Relaxed point defects in Cu2Nb8O21 (C2/m)

Each is one defect in a periodic cell, named by the atoms that it adds and removes. Nearby atoms may have rearranged, and its site needn't be the most stable one. Unless it was free, the lattice is the bulk crystal's, which may come from another functional.

One interstitial H atom (Cu6HNb24O63, charge +1), loosely relaxed in r2SCAN:
94
Lattice="-1.8122 0 10.0304 10.5738 0 -0.0021 5.2869 9.6492 -0.001" pbc="T T T"
Cu 5.388 1.618 0.048
Cu 5.28 4.82 0.002
Cu 10.7 8.029 0.052
Nb 7.807 0.007 0.647
Nb 2.595 3.235 0.637
Nb 7.869 6.435 0.636
O 8.02 8.497 1.048
O 5.917 0.005 1.118
O 9.827 0.005 1.061
O 2.7 1.178 1.063
O 7.96 2.053 1.069
O 4.579 3.228 1.089
O 11.292 3.196 1.088
O 7.921 4.383 1.072
O 2.703 5.276 1.072
O 5.992 6.449 1.086
O 9.856 6.418 1.081
O 13.19 7.605 1.076
Nb 2.702 0.011 2.701
O 7.911 0.012 2.744
Nb 7.968 3.217 2.737
O 7.933 6.444 2.749
Nb 13.257 6.443 2.739
O 2.653 3.232 2.756
O 6.387 8.459 3.037
Nb 9.995 0.013 3.08
O 6.367 2.022 3.112
O 9.539 2.024 3.121
O 9.517 4.42 3.13
O 11.674 5.243 3.115
Nb 9.987 6.434 3.141
O 4.232 7.648 3.117
O 9.521 8.459 3.138
O 1.127 1.183 3.167
O 4.192 1.199 3.239
Nb 4.694 3.23 3.156
O 6.396 4.411 3.165
O 4.242 5.25 3.156
O 11.672 7.625 3.164
Nb 11.245 3.223 3.343
Nb 5.948 6.434 3.324
Nb 5.943 0.004 3.381
O 7.953 3.19 4.875
O 2.664 6.428 4.878
H 7.46 8.441 4.917
O 7.819 9.351 4.934
O 9.636 0.004 4.976
O 4.41 3.231 5.021
O 9.638 6.476 5.012
O 11.387 3.239 5.133
O 6.153 6.539 5.117
O 11.4 9.647 5.164
Nb 8.104 3.224 6.661
Nb 2.824 6.435 6.664
Nb -1.201 0.004 6.82
O 2.378 2.011 6.789
O 4.549 5.242 6.849
Nb 2.868 0.034 6.895
O 4.537 1.194 6.856
O 7.682 1.202 6.904
O 9.828 2.02 6.909
Nb 4.077 3.23 6.886
O 2.387 4.408 6.914
O 9.815 4.415 6.856
O 7.661 5.254 6.867
Nb 9.363 6.432 6.887
O 4.537 7.636 6.879
O 7.681 7.646 6.926
O 9.834 8.463 6.947
O 12.969 8.463 6.868
O 0.821 0.009 7.28
Nb 0.796 3.228 7.274
O 6.126 3.219 7.266
Nb 6.089 6.444 7.281
O 11.414 6.434 7.259
Nb 11.411 9.647 7.296
O 6.074 1.171 8.944
O 0.921 2.06 8.938
O 4.184 3.19 8.933
O 8.072 3.237 8.924
O 11.317 4.39 8.94
O 6.076 5.269 8.941
O 2.796 6.406 8.912
O 9.489 6.46 8.947
O 6.107 7.604 8.948
O 8.067 9.635 8.904
O -1.102 0.004 8.957
O 11.469 8.487 8.955
Nb 0.82 0.01 9.379
Nb 6.199 3.224 9.376
Nb 11.493 6.433 9.377
Cu 8.753 1.618 10.022
Cu 8.743 4.829 10.014
Cu 3.42 8.03 9.994

One interstitial H atom (Cu6HNb24O63, charge -1), loosely relaxed in r2SCAN:
94
Lattice="-1.8122 0 10.0304 10.5738 0 -0.0021 5.2869 9.6492 -0.001" pbc="T T T"
Cu 5.316 4.798 0.018
Cu 10.7 4.83 0.032
Cu 10.691 8.022 0.039
Cu 5.4 1.623 0.073
Nb 12.939 9.628 0.597
Nb 2.583 3.211 0.651
Nb 7.867 6.433 0.652
O 15.065 9.643 1.04
O 2.662 1.169 1.092
O 7.839 2.044 1.094
O 4.574 3.211 1.113
O 11.282 3.223 1.103
O 8.002 4.378 1.084
O 2.777 5.27 1.077
O 5.993 6.423 1.107
O 9.856 6.485 1.084
O 13.032 7.586 1.053
O 7.949 8.484 1.092
O 5.782 0.153 1.303
Nb 7.947 3.205 2.749
Nb 13.231 6.433 2.731
O 13.162 9.627 2.749
Nb 2.681 0.002 2.766
O 2.637 3.224 2.774
O 7.929 6.432 2.773
Nb 15.245 9.648 3.03
O 1.086 1.184 3.146
O 9.508 2.022 3.112
O 6.383 4.413 3.13
O 9.508 4.415 3.149
O 11.657 5.23 3.077
O 4.215 7.623 3.059
O 6.369 8.458 3.128
O 4.188 1.217 3.218
O 6.371 2.039 3.231
Nb 4.686 3.223 3.172
O 4.23 5.236 3.182
Nb 9.966 6.432 3.168
O 11.652 7.609 3.217
O 9.49 8.445 3.211
Nb 11.223 3.211 3.347
Nb 5.937 6.435 3.347
Nb 5.925 -0.001 3.408
O 7.963 3.235 4.893
O 2.671 6.372 4.856
O 7.936 9.621 4.937
O 14.915 9.643 4.939
O 4.404 3.201 5.052
O 11.388 3.233 5.135
O 6.12 6.439 5.137
O 9.705 6.406 5.051
O 6.052 0.017 5.216
Nb 2.841 6.41 6.65
Nb 8.116 3.204 6.682
O 12.979 8.441 6.739
Nb 8.108 9.631 6.73
O 9.833 2.008 6.846
O 4.549 7.605 6.841
Nb 4.085 9.632 6.794
O 7.683 1.186 6.884
O 2.37 2.007 6.901
Nb 4.076 3.175 6.912
O 2.4 4.379 6.868
O 9.831 4.401 6.926
O 4.564 5.199 6.89
O 7.679 5.239 6.884
Nb 9.37 6.423 6.924
O 7.676 7.609 6.949
O 4.527 1.162 6.983
O 9.837 8.422 7.008
Nb 0.805 3.209 7.295
O 6.14 3.196 7.289
Nb 6.083 6.414 7.297
O 11.454 6.422 7.271
O 6.098 9.629 7.254
Nb 11.424 9.612 7.343
O 8.105 3.237 8.933
O 2.904 6.323 8.866
O 4.153 9.643 8.901
O 2.659 0.051 8.952
O 6.225 1.17 8.965
O 0.731 2.051 8.965
O 4.217 3.194 8.973
O 0.91 4.366 8.955
O 6.148 5.258 8.964
O 9.573 6.392 8.976
O 6.036 7.586 8.966
O 11.897 8.444 8.961
Nb 6.228 3.203 9.4
Nb 11.594 6.432 9.372
H 9.953 9.074 9.401
Nb 6.105 9.644 9.398
Cu 3.346 8.04 9.93
Cu 8.616 1.583 9.967

One interstitial H atom (Cu6HNb24O63, atomic moments summing to 0.9 μB), loosely relaxed in r2SCAN:
94
Lattice="-1.8122 0 10.0304 10.5738 0 -0.0021 5.2869 9.6492 -0.001" pbc="T T T"
Cu 5.377 1.594 0.048
Cu 5.325 4.789 0.021
Cu 10.686 4.834 0.025
Cu 10.747 8.011 0.103
Nb 12.972 9.626 0.615
Nb 2.574 3.206 0.656
Nb 7.851 6.434 0.651
O 15.067 9.644 1.047
O 2.648 1.167 1.093
O 7.84 2.043 1.086
O 4.568 3.194 1.108
O 11.274 3.229 1.106
O 8.022 4.381 1.083
O 2.772 5.264 1.083
O 5.99 6.439 1.101
O 9.858 6.511 1.09
O 13.062 7.583 1.054
O 7.957 8.486 1.085
O 5.793 0.079 1.257
Nb 7.952 3.205 2.745
Nb 13.241 6.429 2.738
O 13.161 9.637 2.728
Nb 2.681 0.001 2.764
O 2.637 3.223 2.776
O 7.932 6.432 2.769
Nb 9.971 0.002 3.051
O 9.512 2.023 3.108
O 6.385 4.411 3.121
O 11.659 5.235 3.087
O 4.217 7.629 3.069
O 6.372 8.459 3.129
O 1.089 1.183 3.159
O 4.198 1.21 3.201
O 6.372 2.03 3.208
Nb 4.688 3.223 3.164
O 9.509 4.424 3.165
O 4.235 5.238 3.183
Nb 9.969 6.431 3.175
O 11.655 7.613 3.201
O 9.497 8.448 3.2
Nb 5.924 0.002 3.41
Nb 11.228 3.213 3.354
Nb 5.942 6.435 3.353
O 7.957 3.229 4.888
O 2.668 6.382 4.86
O 7.946 9.618 4.933
O 14.886 9.644 4.939
O 4.4 3.199 5.043
O 11.389 3.234 5.141
O 6.124 6.443 5.14
O 9.71 6.451 5.06
O 6.067 0.002 5.206
Nb 2.842 6.409 6.648
Nb 8.114 3.211 6.676
Nb 8.115 9.637 6.724
O 9.833 2.013 6.848
O 4.549 7.608 6.847
O 12.981 8.443 6.759
Nb 4.093 9.637 6.802
O 4.537 1.168 6.948
O 7.683 1.191 6.888
O 2.375 2.012 6.905
Nb 4.078 3.184 6.903
O 2.398 4.388 6.878
O 9.831 4.413 6.928
O 4.562 5.205 6.891
O 7.681 5.244 6.885
Nb 9.371 6.423 6.92
O 7.686 7.613 6.954
O 9.847 8.432 7.027
O 6.1 9.631 7.25
Nb 0.807 3.205 7.296
O 6.14 3.202 7.285
Nb 6.086 6.42 7.297
O 11.45 6.421 7.288
Nb 11.433 9.622 7.317
O 2.667 0.059 8.949
O 8.098 3.224 8.93
O 2.9 6.343 8.885
O 4.156 9.641 8.906
O 6.153 1.156 8.96
O 0.736 2.05 8.966
O 4.214 3.183 8.971
O 0.889 4.367 8.96
O 6.138 5.26 8.963
O 9.563 6.438 8.999
O 6.052 7.588 8.97
O 11.862 8.463 8.968
Nb 6.222 3.207 9.394
Nb 11.597 6.412 9.381
H 9.931 8.946 9.389
Nb 6.105 9.647 9.397
Cu 3.288 8.043 9.902
Cu 8.613 1.587 9.97

One interstitial Ag atom (AgCu6Nb24O63, charge +1), loosely relaxed in r2SCAN:
94
Lattice="-1.8122 0 10.0304 10.5738 0 -0.0021 5.2869 9.6492 -0.001" pbc="T T T"
Cu 5.372 1.637 0.015
Cu 10.492 8.067 0.015
Nb 7.856 0.016 0.627
Nb 2.58 3.245 0.627
Nb 7.877 6.441 0.651
O 2.679 1.193 1.045
O 5.984 0.017 1.093
O 9.86 0.001 1.061
O 7.982 2.055 1.07
O 4.572 3.238 1.071
O 11.279 3.223 1.087
O 7.97 4.386 1.063
O 13.275 5.288 1.058
O 5.993 6.422 1.096
O 9.873 6.454 1.077
O 13.193 7.619 1.054
O 7.962 8.507 1.08
O 7.94 0.002 2.748
Nb 2.69 0.069 2.695
O 2.653 3.199 2.747
Nb 7.984 3.221 2.727
O 7.942 6.388 2.75
Nb 13.25 6.454 2.712
Nb 9.984 0.007 3.121
O 1.093 1.19 3.085
O 4.262 1.201 3.085
O 6.407 2.027 3.128
O 9.527 2.025 3.147
Nb 4.703 3.211 3.128
O 6.373 4.401 3.107
O 9.552 4.415 3.112
O 4.207 5.223 3.135
O 11.709 5.225 3.103
Nb 10.037 6.404 3.138
O 4.235 7.633 3.075
O 11.682 7.627 3.124
O 6.401 8.451 3.126
O 9.518 8.459 3.162
Nb 5.965 0.004 3.343
Nb 11.252 3.211 3.346
Nb 5.881 6.391 3.277
Ag 7.928 7.597 4.841
O 2.663 0.212 4.922
O 7.956 3.266 4.856
O 2.671 6.466 4.856
O 4.39 3.212 5.009
O 9.873 6.375 5.043
O 4.415 9.641 4.992
O 6.094 0.019 5.133
O 0.833 3.208 5.138
O 5.999 6.401 5.113
Nb 8.099 3.252 6.647
Nb 2.82 6.46 6.642
Nb 2.827 0.09 6.753
O 7.66 1.222 6.837
O 7.672 5.307 6.814
O 4.536 7.653 6.849
O 9.81 8.478 6.844
Nb 9.35 0.032 6.858
O 4.544 1.234 6.926
O 9.815 2.042 6.86
Nb 4.073 3.252 6.875
O 2.376 4.439 6.85
O 9.814 4.432 6.9
O 4.524 5.251 6.927
O 12.956 8.484 6.873
O 2.395 2.074 6.952
Nb 9.388 6.439 6.965
O 7.666 7.671 7.121
O 0.834 0.034 7.264
Nb 6.094 0.019 7.268
Nb 0.788 3.246 7.283
O 6.136 3.256 7.257
Nb 6.051 6.441 7.323
O 11.435 6.46 7.282
O -1.109 0.049 8.919
O 6.163 1.18 8.934
O 0.778 2.078 8.942
O 4.232 3.239 8.946
O 8.095 3.251 8.895
O 0.858 4.413 8.939
O 2.839 6.465 8.91
O 11.346 8.5 8.93
O 2.764 0.044 8.951
O 6.185 5.29 8.953
O 9.516 6.424 8.959
O 5.935 7.615 8.979
Nb 0.865 0.016 9.374
Nb 6.224 3.221 9.372
Nb 11.544 6.459 9.378
Cu 8.738 1.634 10.008
Cu 3.512 4.835 10.015
Cu 8.802 4.83 10.02
Cu 3.366 8.073 9.978

One interstitial Ag atom (AgCu6Nb24O63, charge +3), loosely relaxed in r2SCAN:
94
Lattice="-1.8122 0 10.0304 10.5738 0 -0.0021 5.2869 9.6492 -0.001" pbc="T T T"
Cu 5.317 1.586 0.025
Cu 5.305 4.814 0.021
Cu 10.608 8.034 0.031
Nb 2.683 3.233 0.669
Nb 7.88 6.433 0.677
Nb 13.113 9.62 0.665
Ag 10.847 1.527 0.997
O 2.762 1.163 1.102
O 8.027 2.021 1.07
O 4.649 3.212 1.105
O 11.379 3.555 1.11
O 7.982 4.367 1.089
O 2.855 5.274 1.086
O 5.997 6.382 1.124
O 9.883 6.46 1.1
O 13.112 7.565 1.09
O 7.939 8.483 1.094
O 15.091 9.333 1.105
O 11.235 9.641 1.121
Nb 8.006 3.204 2.744
O 2.688 3.202 2.773
O 7.964 6.426 2.771
Nb 13.294 6.417 2.77
Nb 8.034 9.618 2.789
O 13.234 9.639 2.76
O 6.428 2.007 3.118
O 1.143 1.176 3.198
O 4.271 1.193 3.179
O 9.575 2.007 3.151
Nb 4.744 3.208 3.187
O 6.43 4.387 3.164
O 9.567 4.408 3.152
O 4.274 5.209 3.207
O 11.722 5.242 3.172
Nb 10.026 6.421 3.178
O 4.256 7.595 3.165
O 11.704 7.612 3.206
O 6.408 8.444 3.165
O 9.559 8.44 3.16
Nb 4.72 9.586 3.18
Nb 11.291 3.243 3.425
Nb 5.988 6.404 3.396
Nb 11.274 9.638 3.4
O 7.969 3.202 4.853
O 2.681 6.404 4.906
O 7.974 9.621 4.906
O 4.412 3.176 5.048
O 9.659 6.436 5.028
O 14.893 9.607 4.994
O 6.128 0.01 5.187
O 0.846 3.227 5.197
O 6.128 6.419 5.176
Nb 8.091 3.247 6.625
Nb 2.81 6.399 6.685
Nb 8.101 9.633 6.69
Nb 4.097 9.568 6.841
O 4.523 1.176 6.946
O 7.676 1.188 6.907
O 2.368 2.006 6.937
O 9.817 1.993 6.891
Nb 4.062 3.195 6.882
O 2.378 4.384 6.925
O 9.81 4.395 6.896
O 4.534 5.201 6.944
O 7.66 5.24 6.863
Nb 9.353 6.412 6.883
O 4.539 7.589 6.858
O 7.668 7.617 6.95
O 9.819 8.428 6.908
O 12.965 8.443 6.916
Nb 0.792 3.204 7.322
O 6.122 3.198 7.297
Nb 6.085 6.416 7.307
O 11.403 6.415 7.287
O 6.115 9.627 7.288
Nb 11.348 9.601 7.29
Cu 8.468 1.499 8.772
O 8.064 3.349 8.939
O 2.798 6.387 8.937
O 6.139 1.141 8.97
O 0.763 2.031 8.995
O 4.186 3.201 8.987
O 0.813 4.374 8.98
O 6.141 5.264 8.985
O 9.475 6.432 8.963
O 6.06 7.589 8.981
O 11.39 8.459 8.977
O 4.181 9.507 8.951
O 8.082 9.623 8.962
Nb 6.141 3.219 9.4
Nb 11.474 6.419 9.401
Nb 6.212 9.63 9.402
Cu 8.725 4.896 10.021
Cu 3.468 7.916 10.006

One interstitial Ag atom (AgCu6Nb24O63, charge -1), loosely relaxed in r2SCAN:
94
Lattice="-1.8122 0 10.0304 10.5738 0 -0.0021 5.2869 9.6492 -0.001" pbc="T T T"
Cu 10.695 1.573 0.067
Cu 5.426 4.815 0.056
Cu 5.29 8.031 0.088
Nb 7.92 0.004 0.669
Nb 2.573 3.19 0.664
Nb 7.79 6.461 0.675
Ag 9.84 8.31 0.96
O 2.658 1.174 1.074
O 8.069 2.059 1.094
O 4.564 3.246 1.106
O 11.263 3.194 1.129
O 7.801 4.364 1.109
O 13.246 5.255 1.098
O 13.154 7.594 1.085
O 7.2 8.553 1.051
O 15.134 9.645 1.133
O 6.07 0.238 1.16
O 9.806 6.078 1.156
O 5.894 6.325 1.206
Nb 7.883 9.599 2.703
O 2.636 3.186 2.779
Nb 7.953 3.213 2.76
Nb 13.24 6.412 2.758
O 7.906 6.478 2.779
O 13.218 9.626 2.796
O 1.08 1.176 3.13
O 4.238 1.165 3.118
Nb 9.973 6.374 3.148
O 4.193 7.61 3.146
O 11.646 7.604 3.15
O 6.394 2.015 3.168
O 9.511 2 3.197
Nb 4.684 3.18 3.153
O 6.369 4.383 3.22
O 9.494 4.369 3.2
O 4.198 5.212 3.203
O 11.668 5.207 3.168
Nb 15.243 9.635 3.238
O 6.329 8.434 3.344
O 9.496 8.423 3.255
Nb 5.946 0.009 3.39
Nb 11.221 3.186 3.373
Nb 5.911 6.409 3.392
O 2.643 0.048 4.841
O 7.938 3.182 4.916
O 13.209 6.439 4.916
O 4.373 3.227 5.032
O 9.654 6.33 5.02
O 9.636 0.003 5.072
O 6.15 0.03 5.17
O 11.384 3.198 5.161
O 6.067 6.37 5.196
Nb 2.794 0.023 6.621
Nb 8.103 3.195 6.701
Nb 2.803 6.431 6.706
O 4.532 1.198 6.85
O 2.378 2.043 6.826
O 9.83 8.442 6.799
O 7.663 1.186 6.932
O 9.822 1.996 6.921
Nb 4.064 3.217 6.891
O 2.366 4.415 6.922
O 9.819 4.375 6.9
O 7.671 5.222 6.901
Nb 9.36 6.374 6.852
O 4.515 7.614 6.912
O 7.671 7.611 6.878
O 12.926 8.449 6.936
O 4.512 5.231 6.952
Nb 4.061 9.625 6.98
Nb 6.083 0.032 7.29
Nb 0.8 3.191 7.308
O 6.117 3.21 7.284
Nb 6.08 6.413 7.31
O 11.392 6.417 7.293
O 6.13 9.627 7.279
O 2.883 0.206 8.794
O 8.08 3.149 8.925
Cu 9.084 8.16 8.862
O -1.106 0.015 8.964
O 6.085 1.165 8.971
O 0.879 2.041 8.953
O 4.194 3.245 8.955
O 0.818 4.367 8.982
O 6.152 5.252 8.969
O 9.484 6.28 8.957
O 2.766 6.485 8.966
O 6.099 7.59 8.963
O 11.282 8.48 8.96
Nb 6.201 3.222 9.414
Nb 11.482 6.405 9.415
Nb 6.254 9.624 9.416
Cu 3.459 1.687 10.007
Cu 8.659 4.712 9.992

One interstitial Ag atom (AgCu6Nb24O63, atomic moments summing to 1 μB), loosely relaxed in r2SCAN:
94
Lattice="-1.8122 0 10.0304 10.5738 0 -0.0021 5.2869 9.6492 -0.001" pbc="T T T"
Cu 5.372 4.842 0.007
Cu 5.325 1.631 0.064
Cu 10.617 8.014 0.092
Nb 7.659 0.001 0.61
Nb 2.673 3.191 0.647
Nb 7.937 6.46 0.646
Ag 1.029 0.055 1.043
O 11.353 3.174 1.05
O 14.833 9.598 0.993
O 3.02 1.195 1.086
O 7.798 2.066 1.051
O 4.679 3.289 1.119
O 8.019 4.396 1.061
O 2.785 5.253 1.058
O 9.938 6.36 1.111
O 6.051 6.474 1.066
O 13.026 7.571 1.057
O 8.282 8.46 1.08
O 11.098 9.642 1.216
Nb 7.983 3.225 2.714
Nb 13.27 6.421 2.713
O 7.882 0.003 2.767
O 2.7 3.21 2.758
O 7.981 6.452 2.759
Nb 2.86 -0.001 2.853
O 9.536 2.002 3.031
O 1.131 1.178 3.123
O 9.564 4.386 3.127
O 11.725 5.203 3.1
O 4.288 5.274 3.139
Nb 10.034 6.4 3.148
O 4.229 7.655 3.056
O 6.403 8.474 3.087
Nb 9.923 0.001 3.214
O 6.418 2.045 3.188
Nb 4.752 3.256 3.151
O 6.448 4.441 3.153
O 11.705 7.594 3.219
O 4.294 1.235 3.32
Nb 11.271 3.184 3.323
Nb 5.982 6.468 3.327
O 9.585 8.421 3.317
Nb 6 -0.001 3.424
O 7.991 3.187 4.86
O 2.688 6.419 4.862
O 7.9 9.623 4.885
O -0.871 0.027 5.027
O 4.389 3.313 5.017
O 9.679 6.345 5.016
O 11.37 3.184 5.117
O 6.094 6.487 5.122
O 6.185 0.005 5.203
Nb 8.08 3.216 6.651
Nb 2.792 6.421 6.652
Nb 8.125 9.645 6.667
O 4.531 1.202 6.8
O 7.627 5.242 6.824
O 9.824 8.431 6.828
O 7.642 1.201 6.939
O 2.368 2.022 6.869
O 9.8 2.007 6.889
Nb 4.044 3.217 6.857
O 2.345 4.403 6.852
O 9.789 4.393 6.89
O 4.508 5.242 6.905
Nb 9.331 6.414 6.859
O 4.509 7.631 6.851
O 7.662 7.624 6.908
O 12.925 8.446 6.905
Nb 14.599 9.64 6.908
O 6.159 9.642 7.248
Nb 0.776 3.202 7.273
O 6.092 3.222 7.255
Nb 6.061 6.441 7.268
O 11.381 6.414 7.255
Nb 11.34 9.645 7.288
O 2.954 0.008 8.87
O 6.01 1.175 8.934
O 0.813 2.023 8.946
O 4.157 3.222 8.921
O 8.021 3.341 8.888
O 0.794 4.352 8.941
O 6.103 5.295 8.939
O 2.748 6.33 8.887
O 9.45 6.434 8.924
O 6.055 7.621 8.944
O 11.346 8.471 8.939
O 4.218 9.647 8.859
Nb 6.367 9.642 9.278
Nb 6.133 3.242 9.365
Nb 11.43 6.407 9.368
Cu 8.534 1.757 9.825
Cu 3.274 7.925 9.812
Cu 8.86 4.818 10.025

One interstitial Ag atom (AgCu6Nb24O63, charge +2, atomic moments summing to 1 μB), loosely relaxed in r2SCAN:
94
Lattice="-1.8122 0 10.0304 10.5738 0 -0.0021 5.2869 9.6492 -0.001" pbc="T T T"
Cu 5.324 1.586 0.025
Cu 5.312 4.814 0.024
Cu 10.6 8.039 0.032
Nb 2.685 3.234 0.671
Nb 7.879 6.434 0.673
Nb 13.103 9.62 0.664
Ag 10.848 1.519 0.981
O 2.757 1.165 1.109
O 8.036 2.023 1.076
O 4.646 3.215 1.118
O 11.398 3.568 1.132
O 7.986 4.369 1.09
O 2.868 5.278 1.091
O 6 6.382 1.133
O 9.876 6.459 1.107
O 13.086 7.562 1.094
O 7.94 8.484 1.097
O 15.065 9.317 1.119
O 11.234 9.642 1.136
Nb 8.008 3.204 2.745
O 2.691 3.203 2.784
O 7.962 6.425 2.775
Nb 13.292 6.419 2.768
Nb 8.03 9.622 2.79
O 13.23 9.64 2.77
O 6.43 2.01 3.128
O 1.148 1.173 3.222
O 4.269 1.193 3.186
O 9.575 2.009 3.165
Nb 4.745 3.209 3.185
O 6.431 4.389 3.164
O 9.569 4.407 3.15
O 4.274 5.21 3.215
O 11.722 5.244 3.176
Nb 10.025 6.422 3.176
O 4.253 7.594 3.171
O 11.7 7.61 3.215
O 6.406 8.442 3.159
O 9.554 8.439 3.165
Nb 4.72 9.592 3.175
Nb 11.292 3.239 3.42
Nb 5.985 6.405 3.394
Nb 11.271 9.638 3.392
O 7.968 3.218 4.853
O 2.68 6.403 4.907
O 7.975 9.612 4.908
O 9.657 6.429 5.028
O 14.908 9.598 4.996
O 4.415 3.178 5.051
O 0.847 3.238 5.194
O 6.13 6.421 5.176
O 11.402 9.644 5.181
Nb 8.09 3.243 6.629
Nb 2.812 6.399 6.688
Nb 8.101 9.633 6.696
Nb 4.091 9.576 6.85
O 4.524 1.175 6.938
O 7.662 1.185 6.859
O 2.367 2.007 6.928
O 9.817 1.997 6.879
Nb 4.062 3.193 6.888
O 2.378 4.384 6.927
O 9.81 4.396 6.894
O 4.535 5.202 6.935
O 7.66 5.241 6.865
Nb 9.355 6.413 6.886
O 4.539 7.589 6.86
O 7.67 7.615 6.944
O 9.82 8.427 6.906
O 12.964 8.439 6.909
Nb 0.79 3.204 7.322
O 6.123 3.199 7.29
Nb 6.084 6.417 7.307
O 11.405 6.414 7.283
O 6.117 9.629 7.281
Nb 11.353 9.604 7.287
Cu 8.454 1.483 8.747
O 8.058 3.355 8.931
O 2.794 6.387 8.931
O 4.202 9.495 8.948
O 6.143 1.142 8.965
O 0.764 2.034 8.993
O 4.195 3.201 8.978
O 0.807 4.374 8.978
O 6.131 5.264 8.98
O 9.484 6.432 8.958
O 6.078 7.588 8.977
O 11.396 8.461 8.971
O 8.08 9.626 8.951
Nb 6.148 3.215 9.4
Nb 11.477 6.421 9.404
Nb 6.217 9.634 9.404
Cu 8.73 4.9 10.019
Cu 3.466 7.909 10.01

One interstitial B atom (BCu6Nb24O63, charge +1), loosely relaxed in r2SCAN:
94
Lattice="-1.8122 0 10.0304 10.5738 0 -0.0021 5.2869 9.6492 -0.001" pbc="T T T"
Cu 5.288 4.841 0.02
Cu 5.377 1.638 0.064
Cu 10.681 7.996 0.074
Nb 7.693 0.004 0.527
Nb 2.565 3.233 0.646
Nb 7.85 6.424 0.648
O 15.026 9.641 0.914
O 2.741 1.186 1.048
O 7.958 2.035 1.041
O 13.207 7.613 1.042
O 8.077 8.462 1.049
O 11.258 3.158 1.124
O 4.546 3.255 1.092
O 7.874 4.373 1.079
O 13.203 5.275 1.076
O 9.844 6.381 1.093
O 5.965 6.494 1.14
O 11.121 9.642 1.121
Nb 8.05 9.644 2.637
O 7.877 0.006 2.668
Nb 7.959 3.208 2.726
Nb 13.245 6.44 2.724
O 2.628 3.209 2.768
O 7.914 6.443 2.77
Nb 9.861 0.002 2.882
O 6.371 2.021 3.1
O 9.54 1.995 3.138
O 9.519 4.399 3.115
O 11.671 5.241 3.14
O 4.232 5.253 3.128
O 11.665 7.628 3.135
O 4.245 7.661 3.134
O 4.216 1.2 3.211
Nb 4.682 3.228 3.166
O 6.381 4.403 3.171
Nb 9.974 6.424 3.152
O 9.508 8.456 3.242
Nb 5.923 0.001 3.358
O 1.163 1.112 3.392
Nb 11.241 3.232 3.368
Nb 5.951 6.413 3.372
O 6.448 8.537 3.389
B 6.378 9.648 4.494
O 7.953 3.217 4.851
O 2.668 6.408 4.855
O -0.212 0.001 5.024
O 4.377 3.227 5.027
O 9.663 6.416 5.02
O 6.11 0.014 5.138
O 7.612 9.645 5.114
O 11.401 3.229 5.152
O 6.109 6.437 5.156
Nb 8.1 3.222 6.644
Nb 2.814 6.427 6.646
O 7.697 1.188 6.788
O 9.83 2.013 6.826
O 4.538 7.629 6.815
O 12.982 8.466 6.762
Nb 4.105 9.647 6.772
O 4.536 1.188 6.872
Nb 4.059 3.224 6.906
O 2.368 4.409 6.881
O 9.807 4.411 6.889
O 4.525 5.231 6.916
O 7.656 5.249 6.854
Nb 9.349 6.421 6.891
O 9.829 8.454 6.878
Nb 2.879 0.001 6.982
O 2.384 2.03 6.969
O 7.671 7.627 6.995
Nb 11.421 9.648 7.236
Nb 0.785 3.224 7.294
O 6.126 3.215 7.259
Nb 6.075 6.43 7.297
O 11.414 6.433 7.256
O 0.814 0 7.357
O -1.208 0 8.817
O 6.14 1.173 8.887
O 8.096 3.21 8.895
O 2.802 6.42 8.91
O 11.462 8.476 8.884
O 0.719 2.064 8.957
O 4.202 3.197 8.957
O 0.814 4.392 8.954
O 6.142 5.263 8.955
O 9.491 6.444 8.954
O 5.97 7.591 8.96
O 7.985 9.648 8.967
Nb 0.71 0.003 9.391
Nb 6.216 3.216 9.369
Nb 11.498 6.432 9.366
Cu 8.798 1.605 9.991
Cu 8.706 4.798 10.017
Cu 3.501 8.03 9.979
